Relaxed point defects in Sr5Ga6O14 (P21/c)

Each is one defect in a periodic cell, named by the atoms that it adds and removes. Nearby atoms may have rearranged, and its site needn't be the most stable one. Unless it was free, the lattice is the bulk crystal's, which may come from another functional.

Ga in place of one O atom (Ga25O55Sr20, charge +1), loosely relaxed in r2SCAN:
100
Lattice="8.1561 -8.1903 -0.0255 -8.1561 -8.1903 0.0255 -7.7474 0 -10.8604" pbc="T T T"
Sr -11.139 -6.145 -10.772
Sr -7.806 -0.099 -10.846
Sr -12.518 -9.958 -10.708
Sr -9.014 -11.453 -10.468
Sr -8.936 -3.5 -10.479
O -8.71 -5.975 -9.862
O -8.617 -14.17 -9.789
O -3 -11.943 -9.66
O -11.219 -11.705 -9.549
O -3.081 -8.214 -9.549
O -5.009 -5.991 -9.536
O -5.924 -8.866 -9.269
O -5.12 -14.253 -9.165
O -6.556 -3.476 -9.22
O -0.548 -9.726 -9.068
O -8.661 -9.508 -9.077
O -11.419 -8.2 -9.125
O -6.603 -11.672 -8.957
O -6.019 -0.65 -8.951
Ga -4.659 -7.653 -8.691
Ga -7.009 -9.984 -8.267
Ga -5.634 -4.785 -8.266
Ga -1.957 -8.835 -8.239
Ga -12.968 -7.644 -8.209
Ga -7.083 -1.986 -8.193
Ga -10.034 -8.794 -8.086
Ga -8.627 -5.872 -8.073
Ga -5.737 -12.983 -7.956
Ga -0.591 -5.967 -8.015
Ga -2.866 -11.733 -7.89
Ga -2.908 -3.536 -7.766
O -6.957 -5.655 -7.29
O -1.177 -7.556 -7.151
O -9.476 -4.418 -7.207
O -7.124 -13.824 -7.057
O -2.753 -10.065 -7.108
O -9.337 -7.355 -7.108
O -1.671 -4.742 -7.134
O -4.541 -4.032 -6.974
O -4.347 -12.391 -6.914
O -10.62 -10.088 -6.86
O -4.487 -7.599 -6.891
O -7.099 -9.873 -6.452
O -4.744 -15.792 -6.351
O 1.026 -10.161 -6.391
Sr 0.837 -7.66 -5.758
Sr -6.54 -7.479 -5.823
Sr -2.596 -13.902 -5.693
Sr 0.073 -4 -5.478
Sr -4.719 -10.169 -5.431
Sr -3.003 -6.288 -5.421
Sr -4.604 -2.027 -5.424
Sr -7.405 -4.304 -5.254
Sr -1.37 -9.81 -5.086
Sr -9.234 -8.79 -5.027
Ga 3.434 -7.133 -4.438
O -0.661 -6.153 -4.425
O -8.758 -6.388 -4.327
O -3.218 -11.861 -4.232
O -3.176 -8.576 -4.151
O 4.88 -8.382 -4.113
O -5.383 -6.073 -3.946
O -3.222 -3.993 -3.944
O -6.169 -11.766 -3.827
O -6.476 -8.833 -3.728
O -0.626 -2.444 -3.66
Ga -4.698 -12.912 -3.575
O -0.676 -11.486 -3.561
O 2.198 -11.331 -3.644
O 0.477 -8.942 -3.366
Ga -4.802 -4.492 -3.046
Ga -7.063 -10.397 -2.877
Ga 1.94 -7.903 -2.806
Ga 0.716 -10.651 -2.67
Ga -5.836 -7.412 -2.684
Ga -1.964 -3.358 -2.745
Ga -0.688 -6.252 -2.618
Ga -0.773 -14.504 -2.532
Ga -2.363 -11.779 -2.547
Ga 4.985 -8.704 -2.256
Ga -2.982 -8.586 -2.344
O -4.211 -12.689 -1.78
O 0.994 -6.625 -1.827
O -1.005 -4.601 -1.784
O 6.304 -7.575 -1.664
O -7.285 -6.781 -1.704
O 3.282 -8.401 -1.564
O -1.818 -7.346 -1.628
O -1.394 -13.051 -1.535
O -2.583 -10.225 -1.495
O -4.574 -8.004 -1.475
O -2.679 -2.159 -1.521
O -4.786 -4.633 -1.256
O 1.125 -2.203 -1.081
O 0.831 -10.686 -0.861
Sr 1.715 -4.66 -0.693
Sr 1.271 -13.158 -0.183
Sr 4.971 -6.062 -0.065
Sr 3.288 -10.383 -0.032
Sr 0.043 -8.08 -0.048

Ga in place of one O atom (Ga25O55Sr20, charge +3), loosely relaxed in r2SCAN:
100
Lattice="8.1561 -8.1903 -0.0255 -8.1561 -8.1903 0.0255 -7.7474 0 -10.8604" pbc="T T T"
Sr -2.922 -6.159 -10.865
Sr -4.397 -10.304 -10.796
Sr -11.179 -6.098 -10.797
Sr -12.623 -10.138 -10.664
Sr -7.985 -8.05 -10.707
Sr -9.145 -11.579 -10.486
Sr -8.999 -3.453 -10.522
O -8.662 -14.072 -9.876
O -8.706 -5.887 -9.857
O -3.02 -11.89 -9.625
O -11.237 -11.778 -9.498
O -3.171 -8.314 -9.495
O -5.056 -6.043 -9.427
O -5.059 -14.252 -9.202
O -6.483 -11.621 -9.151
O -6.039 -8.817 -9.233
O -11.371 -8.236 -9.165
O -6.467 -3.453 -9.165
O -8.719 -9.701 -9.052
O -0.53 -9.73 -9.131
O -6.037 -0.584 -8.963
Ga -4.714 -7.7 -8.596
Ga -7.03 -10.047 -8.262
Ga -1.938 -8.88 -8.281
Ga -12.9 -7.656 -8.259
Ga -5.633 -4.802 -8.179
Ga -7.071 -1.952 -8.235
Ga -5.695 -12.932 -8.063
Ga -10.051 -8.88 -8.075
Ga -8.641 -5.914 -8.057
Ga -0.595 -5.918 -8.096
Ga -2.875 -11.722 -7.847
Ga -2.886 -3.561 -7.733
O -1.123 -7.536 -7.286
O -7.109 -13.745 -7.186
O -7.008 -5.601 -7.219
O -9.598 -4.549 -7.2
O -9.283 -7.45 -7.147
O -1.625 -4.738 -7.102
O -2.649 -10.074 -7.038
O -4.381 -12.372 -6.909
O -4.462 -4.165 -6.899
O -10.666 -10.116 -6.826
O -4.48 -7.654 -6.803
O -4.669 -15.794 -6.361
O 1.058 -10.09 -6.444
O -7.112 -10.008 -6.446
Sr 1.027 -7.633 -6.029
Sr -6.562 -7.44 -5.75
Sr -2.76 -14.059 -5.742
Sr -3.19 -6.045 -5.497
Sr -7.863 -4.081 -5.452
Sr -4.769 -10.31 -5.379
Sr 0.127 -4.103 -5.445
Sr -4.629 -2.133 -5.434
Sr -1.551 -8.944 -5.189
Sr -9.212 -8.872 -5.04
O -0.77 -6.521 -4.444
O -8.784 -6.352 -4.427
Ga 3.421 -7.327 -4.3
O 4.857 -8.514 -4.056
O -3.179 -12.211 -4.022
O -3.482 -8.754 -3.979
O 1.949 -8.64 -3.861
O -5.242 -6.231 -3.877
O -3.325 -3.965 -3.934
O -6.15 -11.859 -3.773
O -0.674 -10.623 -3.759
O -6.119 -3.415 -3.825
O -6.587 -8.929 -3.704
O -0.66 -2.565 -3.676
Ga -4.739 -12.975 -3.232
Ga 1.004 -10.338 -3.093
Ga -4.884 -4.587 -3.054
Ga -2.015 -11.53 -2.753
Ga -7.117 -10.508 -2.837
Ga -5.8 -7.571 -2.686
Ga -2.045 -3.379 -2.749
Ga -0.648 -14.444 -2.633
Ga -0.811 -6.356 -2.628
Ga -3.121 -8.701 -2.211
Ga 5.172 -8.647 -2.215
Ga 1.971 -8.088 -2.038
O -0.941 -12.76 -1.836
O -7.222 -6.803 -1.761
O -1.178 -4.719 -1.819
O -1.755 -15.603 -1.668
O 0.833 -6.736 -1.744
O -1.896 -7.468 -1.617
O 3.588 -4.701 -1.473
O -2.619 -2.121 -1.491
O -2.614 -10.34 -1.45
O 1.171 -9.696 -1.39
O 3.631 -8.057 -1.358
O -4.671 -8.106 -1.325
O -4.84 -4.477 -1.259
O 0.99 -2.308 -1.043
Sr 1.454 -4.799 -0.48
Sr 1.274 -13.237 -0.22
Sr -0.011 -0.109 -0.048

Ga in place of one O atom (Ga25O55Sr20, charge +5), loosely relaxed in r2SCAN:
100
Lattice="8.1561 -8.1903 -0.0255 -8.1561 -8.1903 0.0255 -7.7474 0 -10.8604" pbc="T T T"
Sr -4.487 -10.447 -10.785
Sr -12.606 -10.19 -10.794
Sr -2.855 -6.091 -10.84
Sr -7.684 -0.022 -10.776
Sr -9.049 -11.531 -10.562
Sr -11.148 -6.135 -10.628
Sr -8.981 -3.415 -10.464
O -8.6 -14.097 -9.851
O -8.564 -5.923 -9.845
O -11.186 -11.728 -9.578
O -2.957 -11.915 -9.543
O -5.931 -8.803 -9.408
O -3.054 -8.229 -9.409
O -11.297 -8.319 -9.282
O -4.96 -6.014 -9.319
O -5.111 -14.3 -9.22
O -6.372 -11.623 -9.173
O -8.608 -9.626 -9.169
O -0.503 -9.736 -9.098
O -6.533 -3.507 -9.101
O -5.945 -0.713 -9.059
Ga -4.674 -7.73 -8.612
Ga -6.915 -10.004 -8.425
Ga -12.832 -7.742 -8.379
Ga -9.977 -8.912 -8.159
Ga -1.862 -8.869 -8.196
Ga -7.045 -1.938 -8.209
Ga -5.659 -12.944 -8.075
Ga -0.546 -5.982 -8.072
Ga -5.674 -4.817 -8.097
Ga -8.658 -5.965 -8.027
Ga -2.776 -11.754 -7.764
Ga -2.944 -3.591 -7.827
O -0.943 -7.592 -7.173
O -6.998 -5.701 -7.188
O -1.785 -4.89 -7.223
O -7.135 -13.58 -7.13
O -9.27 -7.525 -7.132
O -9.61 -4.672 -7.049
O -4.371 -12.336 -6.9
O -10.5 -10.221 -6.871
O -2.53 -10.092 -6.944
O -4.494 -4.093 -6.872
O -4.646 -7.884 -6.795
O -4.503 -15.903 -6.573
O -6.962 -9.973 -6.615
O 1.071 -10.054 -6.414
Sr -8.347 -11.779 -5.93
Sr 1.358 -7.404 -5.914
Sr -6.832 -7.636 -5.814
Sr -3.351 -6.197 -5.752
Sr -3.077 -14.046 -5.629
Sr -4.699 -10.192 -5.589
Sr -4.761 -1.954 -5.588
Sr -7.637 -4.313 -5.297
Sr -1.048 -9.192 -5.194
Sr -9.796 -8.676 -4.986
O -0.418 -6.124 -4.462
O -8.994 -6.432 -4.36
O -3.385 -12.056 -3.974
O -5.407 -6.161 -3.989
O -2.687 -7.86 -3.907
O 4.428 -8.585 -3.79
O -0.74 -2.385 -3.785
O -6.415 -11.843 -3.732
O -0.551 -11.006 -3.717
O -6.329 -8.968 -3.732
O -5.789 -3.274 -3.714
O 1.302 -8.752 -3.591
O 2.462 -6.132 -3.473
O -2.881 -4.763 -3.521
Ga 0.784 -5.23 -3.434
Ga -1.739 -6.328 -3.096
Ga -4.801 -12.611 -2.967
Ga 2.819 -7.93 -2.984
Ga -4.796 -4.679 -2.999
Ga -2.01 -11.606 -2.769
Ga 1.041 -10.479 -2.824
Ga -7.226 -10.306 -2.837
Ga -5.831 -7.47 -2.716
Ga -1.785 -3.46 -2.725
Ga -0.803 -14.577 -2.567
Ga -2.987 -8.547 -2.174
O -0.509 -4.81 -2.101
Ga 5.114 -8.849 -2.026
O -7.291 -6.801 -1.799
O -1.43 -13.021 -1.738
O -2.579 -10.248 -1.619
O 6.395 -7.66 -1.613
O -4.616 -8.062 -1.459
O -1.798 -7.252 -1.496
O -2.631 -2.392 -1.499
O 3.476 -8.22 -1.294
O -4.759 -4.676 -1.212
O 3.419 -4.418 -1.23
O 0.851 -2.259 -1.066
O 0.851 -10.576 -1.033
Sr 1.259 -13.158 -0.282
Sr 1.363 -4.908 -0.186
Sr 0.001 -8.247 -0.129

Ga in place of one O atom (Ga25O55Sr20, charge -1), loosely relaxed in r2SCAN:
100
Lattice="8.1561 -8.1903 -0.0255 -8.1561 -8.1903 0.0255 -7.7474 0 -10.8604" pbc="T T T"
Sr -4.432 -10.195 -10.857
Sr -3.005 -6.104 -10.814
Sr -7.876 -16.105 -10.68
Sr -12.431 -10.156 -10.656
Sr -9.133 -3.37 -10.522
Sr -9.026 -11.613 -10.419
O -8.669 -5.931 -9.858
O -8.756 -14.021 -9.724
O -11.176 -11.853 -9.456
O -3.062 -11.777 -9.539
O -5.106 -14.202 -9.381
O -3.16 -8.285 -9.384
O -11.268 -8.241 -9.363
O -5.112 -6.03 -9.368
O -6.029 -8.828 -9.256
O -6.493 -3.429 -9.202
O -5.982 -0.633 -9.241
O -6.554 -11.633 -9.095
O -0.52 -9.668 -9.138
O -8.702 -9.68 -9.05
Ga -12.865 -7.65 -8.55
Ga -4.757 -7.691 -8.564
Ga -7.018 -1.863 -8.29
Ga -7.033 -10.024 -8.244
Ga -1.923 -8.909 -8.174
Ga -5.698 -12.964 -8.115
Ga -10.081 -8.883 -8.11
Ga -5.705 -4.764 -8.138
Ga -8.717 -5.999 -8.047
Ga -0.602 -5.924 -7.938
Ga -2.893 -11.819 -7.743
Ga -2.889 -3.619 -7.674
O -7.069 -13.778 -7.169
O -1.101 -7.56 -7.187
O -7.094 -5.551 -7.195
O -9.237 -7.555 -7.125
O -9.788 -4.809 -7.091
O -1.611 -4.731 -6.952
O -4.468 -12.352 -6.898
O -2.452 -10.176 -6.925
O -10.705 -10.132 -6.886
O -4.501 -4.162 -6.889
O -4.523 -15.924 -6.787
O -4.584 -7.729 -6.769
O 1.097 -10.011 -6.504
O -7.054 -9.949 -6.435
Sr 1.539 -7.459 -5.79
Sr -6.682 -7.405 -5.693
Sr -3.034 -14.486 -5.461
Sr -4.583 -10.135 -5.499
Sr 0.089 -12.289 -5.425
Sr -3.142 -6.221 -5.415
Sr -7.822 -12.305 -5.279
Sr -4.644 -2.031 -5.346
Sr -9.216 -9.047 -5.053
Sr -1.064 -8.903 -5.074
O -8.782 -6.425 -4.368
O -0.645 -6.391 -4.435
O -3.169 -8.54 -4.182
O -3.163 -0.489 -4.078
O -5.867 -11.726 -4.019
O 2.934 -6.376 -4.013
O -3.364 -4.057 -4.015
O -3.038 -12.458 -3.906
O -5.306 -6.278 -3.911
O 1.949 -11.669 -3.831
O -0.69 -10.752 -3.665
O 1.528 -8.878 -3.735
O -6.683 -8.884 -3.59
O -0.722 -2.731 -3.646
Ga -4.718 -12.939 -3.23
Ga -4.924 -4.619 -3.145
Ga 0.966 -10.427 -2.849
Ga -2.166 -3.462 -2.755
Ga 2.315 -7.54 -2.693
Ga -0.752 -14.512 -2.573
Ga -2.009 -11.581 -2.649
Ga -5.649 -10.443 -2.59
Ga -5.887 -7.484 -2.599
Ga -0.808 -6.389 -2.624
Ga -3.253 -8.825 -2.358
Ga 5.179 -8.661 -2.29
Ga -8.051 -9.792 -2.21
O 0.856 -6.803 -1.794
O -1.013 -12.849 -1.715
O -1.892 -7.595 -1.743
O -7.267 -6.688 -1.67
O -1.331 -4.801 -1.734
O -1.982 -15.461 -1.543
O 3.523 -8.167 -1.475
O -2.79 -2.205 -1.512
O -2.483 -10.315 -1.355
O 3.42 -4.794 -1.44
O -4.709 -4.54 -1.354
O -4.617 -7.908 -1.335
O 0.965 -10.453 -1.035
Sr 1.356 -12.935 -0.4
Sr 1.306 -4.891 -0.432
Sr -0.161 -8.313 -0.106
Sr -3.33 -6.148 -0.107

Ga in place of one O atom (Ga25O55Sr20, charge -3), loosely relaxed in r2SCAN:
100
Lattice="8.1561 -8.1903 -0.0255 -8.1561 -8.1903 0.0255 -7.7474 0 -10.8604" pbc="T T T"
Sr -12.389 -9.498 -10.778
Sr -4.997 -4.108 -10.834
Sr -9.217 -11.476 -10.625
Sr -8.627 -3.779 -10.636
O -8.762 -14.137 -9.889
O -8.913 -6.084 -9.714
O -2.849 -11.88 -9.626
O -5.189 -14.194 -9.371
O -11.319 -11.351 -9.447
O -3.142 -8.456 -9.405
O -0.47 -9.86 -9.224
O -8.725 -9.589 -9.161
O -5.97 -8.809 -9.191
O -11.308 -8.042 -9.208
O -6.003 -0.613 -9.154
O -6.651 -11.63 -9.147
O -4.735 -5.958 -9.126
O -6.513 -3.51 -8.989
Ga -4.632 -7.736 -8.508
Ga -12.954 -7.575 -8.412
Ga -7.092 -10.013 -8.311
Ga -1.832 -9.059 -8.264
Ga -7.028 -1.885 -8.221
Ga -5.806 -12.932 -8.144
Ga -10.075 -8.879 -8.107
Ga -0.633 -6.016 -8.093
Ga -5.72 -4.848 -7.973
Ga -8.811 -6.053 -7.93
Ga -2.864 -11.877 -7.823
Ga -2.954 -3.53 -7.704
O -1.049 -7.658 -7.329
O -7.148 -13.795 -7.206
O -1.701 -4.78 -7.192
O -7.146 -5.608 -7.118
O -1.714 -13.063 -7.009
O -4.511 -12.3 -7.042
O -2.429 -10.245 -6.972
O -9.203 -7.637 -7.034
O -10.633 -10.124 -6.837
O -4.505 -4.1 -6.807
O -4.635 -15.933 -6.673
O -4.543 -7.751 -6.714
O -7.131 -10.021 -6.493
O 1.001 -9.99 -6.443
Sr -6.671 -7.499 -5.731
Sr 1.435 -7.413 -5.644
Sr -3.101 -14.501 -5.358
Sr -4.598 -10.312 -5.437
Sr -3.242 -6.096 -5.424
Sr 0.131 -4.149 -5.432
Sr -0.029 -12.268 -5.34
Sr -4.752 -1.969 -5.31
Sr -1.195 -8.888 -5.102
Sr -9.133 -9.068 -5.009
O -0.922 -6.363 -4.624
O -8.758 -6.481 -4.404
O -3.362 -8.584 -4.182
O -3.092 -0.592 -4.152
O -3.402 -12.304 -4.108
O -6.075 -11.611 -4.016
O 3.059 -6.502 -4.042
O -3.509 -3.816 -4.005
O -5.337 -6.169 -3.94
O 1.765 -11.63 -3.777
O -0.964 -10.753 -3.604
O -6.634 -8.884 -3.645
O 1.429 -8.886 -3.649
O -0.639 -2.765 -3.517
Ga -5.044 -13.003 -3.059
Ga -5.032 -4.499 -3.109
Ga -7.022 -10.59 -2.805
Ga 0.706 -10.396 -2.786
Ga -5.784 -7.51 -2.721
Ga -0.735 -6.216 -2.743
Ga -2.205 -3.461 -2.731
Ga -0.612 -14.539 -2.622
Ga -2.374 -11.812 -2.648
Ga 2.248 -7.504 -2.56
Ga 5.19 -8.809 -2.391
Ga -2.926 -8.672 -2.431
O -1.397 -7.826 -1.97
O -0.929 -12.873 -1.887
O -2.032 -5.045 -1.859
O -1.689 -15.787 -1.743
O -7.165 -6.814 -1.691
Ga 1.175 -5.607 -1.6
O -3.659 -12.859 -1.541
O -2.875 -10.3 -1.516
O 3.638 -8.343 -1.527
O -4.391 -7.792 -1.547
O -2.512 -2.176 -1.432
O -4.932 -4.391 -1.306
O 0.763 -10.447 -0.966
O 1.324 -2.098 -1.026
Sr 1.117 -12.996 -0.381
Sr 4.931 -6.566 -0.159
Sr -0.012 -0.173 -0.083
Sr 3.375 -10.345 -0.034
Sr 0.062 -7.98 -0.009
Sr -3.45 -5.911 -0.005

Ga in place of one O atom (Ga25O55Sr20, charge +2, atomic moments summing to 0.7 μB), loosely relaxed in r2SCAN:
100
Lattice="8.1561 -8.1903 -0.0255 -8.1561 -8.1903 0.0255 -7.7474 0 -10.8604" pbc="T T T"
Sr -4.486 -10.365 -10.852
Sr -11.103 -6.124 -10.813
Sr -7.762 -0.045 -10.837
Sr -12.582 -10.06 -10.682
Sr -9.043 -11.473 -10.519
Sr -8.974 -3.429 -10.523
O -8.613 -5.933 -9.906
O -8.597 -14.099 -9.828
O -2.995 -11.881 -9.649
O -11.198 -11.719 -9.527
O -3.077 -8.24 -9.519
O -4.993 -6.006 -9.469
O -5.046 -14.221 -9.182
O -5.941 -8.839 -9.249
O -11.37 -8.219 -9.16
O -6.475 -3.448 -9.155
O -0.508 -9.711 -9.096
O -8.656 -9.577 -9.072
O -6.49 -11.624 -9.038
O -6.002 -0.581 -8.935
Ga -4.648 -7.669 -8.65
Ga -6.997 -10.001 -8.258
Ga -12.886 -7.618 -8.25
Ga -1.905 -8.829 -8.241
Ga -5.595 -4.792 -8.204
Ga -7.049 -1.943 -8.204
Ga -10.015 -8.827 -8.09
Ga -8.582 -5.898 -8.109
Ga -0.543 -5.928 -8.051
Ga -5.665 -12.928 -8.003
Ga -2.805 -11.673 -7.884
Ga -2.868 -3.545 -7.757
O -6.943 -5.655 -7.261
O -9.454 -4.449 -7.267
O -1.063 -7.543 -7.199
O -7.072 -13.739 -7.105
O -9.302 -7.375 -7.144
O -1.637 -4.754 -7.126
O -2.609 -10.047 -7.026
O -4.301 -12.334 -6.925
O -4.466 -7.652 -6.851
O -4.458 -4.118 -6.919
O -10.619 -10.094 -6.846
O -4.619 -15.714 -6.352
O 1.104 -10.087 -6.411
O -7.097 -9.921 -6.442
Sr 1.034 -7.589 -5.881
Sr -2.624 -13.879 -5.779
Sr -6.531 -7.48 -5.788
Sr -3.09 -6.19 -5.457
Sr 0.062 -4.03 -5.461
Sr -4.694 -10.227 -5.419
Sr -7.599 -4.176 -5.386
Sr -4.604 -2.146 -5.407
Sr -1.288 -9.251 -5.076
Sr -9.221 -8.811 -5.032
O -0.715 -6.333 -4.453
Ga 3.573 -7.187 -4.435
O -8.818 -6.354 -4.366
O -3.31 -12.061 -4.116
O -3.31 -8.633 -4.092
O 4.851 -8.515 -4.077
O -3.295 -3.994 -3.969
O -5.331 -6.173 -3.925
O -6.217 -11.8 -3.812
O 2.113 -11.473 -3.712
O -0.731 -11.143 -3.707
O -6.571 -8.876 -3.687
O 0.833 -8.887 -3.562
O -0.688 -2.5 -3.646
Ga -4.795 -12.886 -3.329
Ga -4.856 -4.565 -3.058
Ga 0.78 -10.575 -2.763
Ga -7.135 -10.447 -2.834
Ga -2.202 -11.662 -2.689
Ga 2.008 -7.783 -2.68
Ga -5.869 -7.468 -2.669
Ga -2.052 -3.391 -2.748
Ga -0.788 -14.503 -2.572
Ga -0.78 -6.319 -2.636
Ga -3.1 -8.652 -2.293
Ga 5.027 -8.721 -2.209
O 0.897 -6.64 -1.812
O -1.208 -4.709 -1.786
O -1.399 -12.989 -1.666
O 6.32 -7.561 -1.662
O -7.303 -6.742 -1.732
O -1.818 -7.498 -1.639
O 3.594 -4.739 -1.578
O -2.719 -10.319 -1.503
O 3.338 -8.323 -1.523
O -2.709 -2.182 -1.497
O -4.649 -8.038 -1.404
O -4.776 -4.609 -1.264
O 0.795 -10.602 -0.955
O 1.014 -2.269 -1.039
Sr 1.497 -4.766 -0.484
Sr 1.286 -13.125 -0.217
Sr 0.009 -8.119 -0.002
Sr 4.923 -6.067 -0.045

Ga in place of one O atom (Ga25O55Sr20, charge +4, atomic moments summing to 0.6 μB), relaxed in r2SCAN:
100
Lattice="8.1561 -8.1903 -0.0255 -8.1561 -8.1903 0.0255 -7.7474 0 -10.8604" pbc="T T T"
Sr -2.866 -6.09 -10.851
Sr -4.483 -10.421 -10.793
Sr -12.587 -10.194 -10.811
Sr -7.68 -0.02 -10.787
Sr -9.044 -11.514 -10.576
Sr -11.133 -6.121 -10.639
Sr -8.983 -3.425 -10.486
O -8.606 -14.081 -9.859
O -8.561 -5.913 -9.825
O -11.173 -11.742 -9.568
O -2.962 -11.905 -9.536
O -5.935 -8.819 -9.376
O -3.066 -8.228 -9.397
O -11.291 -8.315 -9.308
O -4.966 -6.017 -9.299
O -5.107 -14.299 -9.249
O -6.377 -11.622 -9.202
O -8.601 -9.612 -9.195
O -0.506 -9.726 -9.11
O -6.535 -3.501 -9.072
O -5.943 -0.716 -9.084
Ga -4.684 -7.734 -8.595
Ga -6.939 -10.025 -8.407
Ga -12.829 -7.745 -8.407
Ga -9.976 -8.917 -8.18
Ga -1.859 -8.867 -8.194
Ga -7.05 -1.922 -8.213
Ga -5.654 -12.938 -8.108
Ga -0.544 -5.963 -8.078
Ga -5.679 -4.816 -8.079
Ga -8.661 -5.969 -8.012
Ga -2.774 -11.757 -7.755
Ga -2.921 -3.592 -7.811
O -7.118 -13.587 -7.165
O -0.95 -7.574 -7.18
O -7.002 -5.699 -7.163
O -1.75 -4.87 -7.18
O -9.242 -7.548 -7.148
O -9.638 -4.698 -7.029
O -4.384 -12.328 -6.913
O -10.529 -10.202 -6.89
O -2.513 -10.092 -6.935
O -4.48 -4.102 -6.869
O -4.655 -7.896 -6.778
O -4.494 -15.919 -6.609
O -6.984 -10.028 -6.594
O 1.054 -10.043 -6.42
Sr 1.398 -7.35 -5.885
Sr -8.263 -11.91 -5.753
Sr -6.843 -7.657 -5.808
Sr -3.355 -6.195 -5.743
Sr -3.156 -14.058 -5.579
Sr -4.689 -10.195 -5.581
Sr -4.779 -1.957 -5.583
Sr -7.703 -4.302 -5.298
Sr -1.032 -9.129 -5.182
Sr -9.785 -8.706 -5.02
O -9.019 -6.437 -4.369
O -0.376 -6.11 -4.37
O -3.394 -11.974 -3.986
O -5.431 -6.204 -4.002
O -2.688 -7.821 -3.894
O 4.477 -8.655 -3.803
O 2.773 -6.158 -3.849
O -0.555 -10.948 -3.714
O -6.349 -9.025 -3.722
O 1.394 -8.757 -3.656
O -5.83 -3.316 -3.746
O -0.781 -2.351 -3.735
O -6.499 -11.955 -3.635
O -2.936 -4.728 -3.589
Ga 0.852 -5.479 -3.128
Ga -4.811 -12.654 -3.026
Ga 2.884 -7.858 -3.048
Ga -1.747 -6.259 -3.044
Ga -4.82 -4.706 -3.033
Ga -2.019 -11.569 -2.776
Ga -7.247 -10.375 -2.811
Ga 1.065 -10.447 -2.849
Ga -5.854 -7.511 -2.726
Ga -1.87 -3.43 -2.712
Ga -0.816 -14.572 -2.578
Ga -2.991 -8.531 -2.176
Ga 5.117 -8.829 -2.031
O -0.727 -4.751 -2.001
O -1.405 -12.99 -1.766
O -7.302 -6.806 -1.815
O -2.578 -10.229 -1.603
O 6.386 -7.631 -1.595
O -4.633 -8.073 -1.465
O -1.822 -7.254 -1.472
O -2.689 -2.36 -1.461
O 3.481 -8.157 -1.329
O 3.454 -4.456 -1.279
O -4.758 -4.686 -1.243
O 0.88 -10.547 -1.056
O 0.868 -2.255 -1.029
Sr 1.26 -13.146 -0.32
Sr 0.047 -8.196 -0.155
Sr 1.389 -4.872 -0.18

Ga in place of one O atom (Ga25O55Sr20, charge -2, atomic moments summing to 0.5 μB), relaxed in r2SCAN:
100
Lattice="8.1561 -8.1903 -0.0255 -8.1561 -8.1903 0.0255 -7.7474 0 -10.8604" pbc="T T T"
Sr -12.384 -9.518 -10.763
Sr -5.045 -4.137 -10.839
Sr -9.191 -11.474 -10.606
Sr -8.679 -3.713 -10.631
O -8.743 -14.139 -9.876
O -8.839 -6.058 -9.747
O -2.848 -11.879 -9.621
O -11.327 -11.415 -9.478
O -5.19 -14.201 -9.364
O -3.137 -8.425 -9.403
O -0.473 -9.835 -9.219
O -8.718 -9.578 -9.168
O -5.966 -8.832 -9.2
O -11.302 -8.036 -9.208
O -4.837 -5.984 -9.187
O -6.663 -11.639 -9.138
O -5.985 -0.63 -9.134
O -6.541 -3.52 -8.996
Ga -4.648 -7.739 -8.518
Ga -12.948 -7.578 -8.4
Ga -7.091 -10.019 -8.305
Ga -1.838 -9.042 -8.256
Ga -7.035 -1.89 -8.215
Ga -5.806 -12.938 -8.138
Ga -10.067 -8.869 -8.111
Ga -0.622 -6.015 -8.079
Ga -8.798 -6.044 -7.953
Ga -5.737 -4.853 -7.975
Ga -2.873 -11.872 -7.816
Ga -2.948 -3.535 -7.722
O -1.051 -7.651 -7.308
O -7.141 -13.799 -7.187
O -1.69 -4.771 -7.19
O -7.153 -5.604 -7.107
O -1.719 -13.071 -7.029
O -4.517 -12.298 -7.03
O -2.444 -10.236 -6.973
O -9.195 -7.627 -7.046
O -10.64 -10.123 -6.86
O -4.498 -4.117 -6.834
O -4.637 -15.931 -6.657
O -4.557 -7.74 -6.726
O -7.136 -10.033 -6.485
O 0.998 -9.997 -6.436
Sr -6.681 -7.488 -5.723
Sr 1.425 -7.431 -5.647
Sr -3.094 -14.506 -5.376
Sr -0.035 -12.267 -5.351
Sr -4.617 -10.293 -5.448
Sr -3.246 -6.095 -5.441
Sr 0.138 -4.148 -5.433
Sr -4.749 -1.985 -5.318
Sr -1.21 -8.903 -5.104
Sr -9.154 -9.07 -5.015
O -0.928 -6.369 -4.601
O -8.773 -6.481 -4.399
O -3.368 -8.599 -4.177
O -3.343 -12.288 -4.139
O -3.11 -0.579 -4.136
O 3.028 -6.452 -4.008
O -3.502 -3.823 -4.012
O -6.048 -11.625 -3.939
O -5.327 -6.176 -3.939
O 1.769 -11.641 -3.78
O -0.938 -10.75 -3.594
O -6.635 -8.89 -3.643
O 1.469 -8.884 -3.638
O -0.634 -2.768 -3.517
Ga -4.922 -12.956 -3.117
Ga -5.026 -4.506 -3.11
Ga -7.04 -10.564 -2.784
Ga 0.736 -10.399 -2.787
Ga -2.335 -11.793 -2.654
Ga -5.782 -7.51 -2.719
Ga -0.823 -6.246 -2.727
Ga -2.21 -3.459 -2.737
Ga -0.614 -14.543 -2.619
Ga 2.279 -7.533 -2.537
Ga 5.205 -8.805 -2.375
Ga -2.952 -8.698 -2.424
O -0.967 -12.89 -1.854
O -1.429 -7.846 -1.937
Ga 1.161 -5.568 -1.793
O -2.047 -5.038 -1.847
O -1.676 -15.791 -1.723
O -7.162 -6.801 -1.699
O -3.729 -12.861 -1.593
O -2.871 -10.324 -1.51
O 3.66 -8.32 -1.498
O -4.403 -7.812 -1.537
O -2.514 -2.182 -1.431
O -4.922 -4.391 -1.306
O 0.776 -10.436 -0.966
O 1.315 -2.107 -1.005
Sr 1.132 -12.993 -0.379
Sr 4.97 -6.535 -0.147
Sr 3.381 -10.347 -0.025
Sr 0.088 -8.002 -0.025
Sr -3.45 -5.921 0.005
Sr 0.022 -0.131 -0.049
